Relaxed structures: PtSTe on GeS

In the stack, the two sheets are strained by up to about 3% to share a cell.

The stack (Ge24Pt16S40Te16), relaxed in r2SCAN+rVV10:
96
Lattice="9.8961 0 0 -2.5481 19.7323 0 0 0 22.6735" pbc="T T F"
Ge 3.103 0.688 7.003
Ge 8.664 2.333 7.016
Ge 4.329 3.98 7.018
Ge -0.012 5.623 7.012
Ge 5.557 7.269 7.007
Ge 1.205 8.912 7.006
Ge 6.786 10.554 6.982
Ge 2.428 12.2 7.006
Ge 8.009 13.841 6.965
Ge 3.657 15.487 7.011
Ge -0.668 17.131 6.979
Ge 4.889 18.775 7.017
S 9.562 0.127 7.323
S 5.229 1.772 7.311
S 0.893 3.415 7.309
S 6.453 5.061 7.32
S 2.116 6.702 7.279
S 7.681 8.346 7.302
S 3.338 9.988 7.258
S -0.986 11.636 7.274
S 4.561 13.275 7.27
S 0.238 14.924 7.256
S 5.787 16.567 7.308
S 1.461 18.213 7.28
S 2.468 0.94 9.327
S 8.019 2.582 9.344
S 3.681 4.244 9.344
S -0.648 5.884 9.346
S 4.908 7.542 9.326
S 0.576 9.175 9.345
S 6.145 10.82 9.291
S 1.797 12.45 9.34
S 7.378 14.098 9.273
S 3.02 15.721 9.338
S -1.298 17.381 9.297
S 4.244 19.012 9.342
Ge 5.892 1.496 9.625
Ge 1.555 3.155 9.625
Ge 7.121 4.795 9.634
Ge 2.771 6.469 9.598
Ge 8.339 8.092 9.627
Ge 4.004 9.764 9.563
Ge -0.348 11.383 9.604
Ge 5.246 13.033 9.564
Ge 0.867 14.66 9.578
Ge 6.475 16.301 9.606
Ge 2.107 17.935 9.599
Ge -2.205 19.588 9.628
Te 8.076 0.579 13.002
Te 1.735 1.813 13.023
Te 5.282 3.06 13.012
Te 8.841 4.272 12.998
Te 2.496 5.503 13.032
Te 6.042 6.748 13.004
Te -0.286 7.968 13.012
Te 3.249 9.2 13.035
Te 6.804 10.445 13.003
Te 0.479 11.673 13.027
Te 4.002 12.909 13.03
Te 7.564 14.152 13.007
Te 1.237 15.387 13.033
Te 4.762 16.614 13.017
Te -1.573 17.855 13.016
Te 1.984 19.096 13.024
Pt 8.171 6.335 14.446
Pt 0.303 0.178 14.464
Pt 3.864 1.42 14.468
Pt 7.412 2.643 14.451
Pt 1.063 3.871 14.466
Pt 4.626 5.113 14.469
Pt 1.83 7.566 14.477
Pt 5.386 8.807 14.461
Pt -0.964 10.035 14.451
Pt 2.593 11.269 14.481
Pt 6.143 12.509 14.455
Pt -0.203 13.742 14.455
Pt 3.353 14.977 14.48
Pt 6.896 16.211 14.456
Pt 0.558 17.452 14.463
Pt 4.108 18.68 14.464
S 5.987 1.012 15.671
S 9.523 2.233 15.671
S 3.187 3.475 15.679
S 6.751 4.704 15.666
S 0.387 5.923 15.672
S 3.957 7.172 15.681
S 7.507 8.395 15.66
S 1.15 9.622 15.678
S 4.724 10.871 15.677
S 8.264 12.099 15.659
S 1.912 13.329 15.679
S 5.481 14.569 15.675
S -0.876 15.804 15.663
S 2.676 17.043 15.678
S 6.225 18.268 15.672
S -0.118 19.509 15.674
